Relaxed crystal structures

PdN6O14 (P21/c), relaxed in r2SCAN+rVV10:
{"group": "P2_1/c", "cell": {"a": 8.317, "b": 7.399, "c": 8.744, "beta": 103.84}, "sites": [["Pd", "2a", 0, 0, 0], ["N", "4e", 0.1467, 0.0776, 0.3213], ["N", "4e", 0.2873, 0.0626, 0.6827], ["N", "4e", 0.2819, 0.7109, 0.5147], ["O", "4e", 0.0558, 0.5446, 0.8389], ["O", "4e", 0.1548, 0.1281, 0.1796], ["O", "4e", 0.2023, 0.58, 0.4302], ["O", "4e", 0.2396, 0.1638, 0.4295], ["O", "4e", 0.2269, 0.7678, 0.6261], ["O", "4e", 0.4204, 0.0822, 0.7264], ["O", "4e", 0.4065, 0.7694, 0.4813]]}

Ca2ZnAsN (P21/m), relaxed in r2SCAN+rVV10:
{"group": "P2_1/m", "cell": {"a": 6.651, "b": 3.832, "c": 7.943, "beta": 107.41}, "sites": [["Ca", "2e", 0.176, 0.25, 0.3731], ["Ca", "2e", 0.1921, 0.25, 0.9663], ["Zn", "2e", 0.5342, 0.25, 0.7489], ["As", "2e", 0.693, 0.25, 0.3034], ["N", "2e", 0.8333, 0.25, 0.8285]]}

Ca2ZnAsN (P4/mmm), relaxed in r2SCAN+rVV10:
{"group": "P4/mmm", "cell": {"a": 4.848, "c": 3.888}, "sites": [["N", "1a", 0, 0, 0], ["Zn", "1b", 0, 0, 0.5], ["Ca", "2f", 0, 0.5, 0], ["As", "1d", 0.5, 0.5, 0.5]]}

Zn2TaN3 (Cmc21), relaxed in r2SCAN+rVV10:
{"group": "Cmc2_1", "cell": {"a": 9.762, "b": 5.717, "c": 5.363}, "sites": [["Zn", "8b", 0.1719, 0.1618, 0], ["Ta", "4a", 0, 0.3298, 0.4904], ["N", "4a", 0, 0.3454, 0.8595], ["N", "8b", 0.1599, 0.1694, 0.3772]]}

Mg2InSbN4 (Pc), relaxed in r2SCAN+rVV10:
{"group": "Pn", "cell": {"a": 6.851, "b": 5.916, "c": 5.474, "beta": 89.87}, "sites": [["In", "2a", 0.625, 0.8345, 0], ["Sb", "2a", 0.8734, 0.3331, 0.0036], ["Mg", "2a", 0.1222, 0.8288, -0.0005], ["Mg", "2a", 0.3731, 0.3375, -0.0009], ["N", "2a", 0.1323, 0.8194, 0.3821], ["N", "2a", 0.6142, 0.8303, 0.3971], ["N", "2a", 0.3791, 0.3503, 0.3817], ["N", "2a", 0.8684, 0.3311, 0.3675]]}
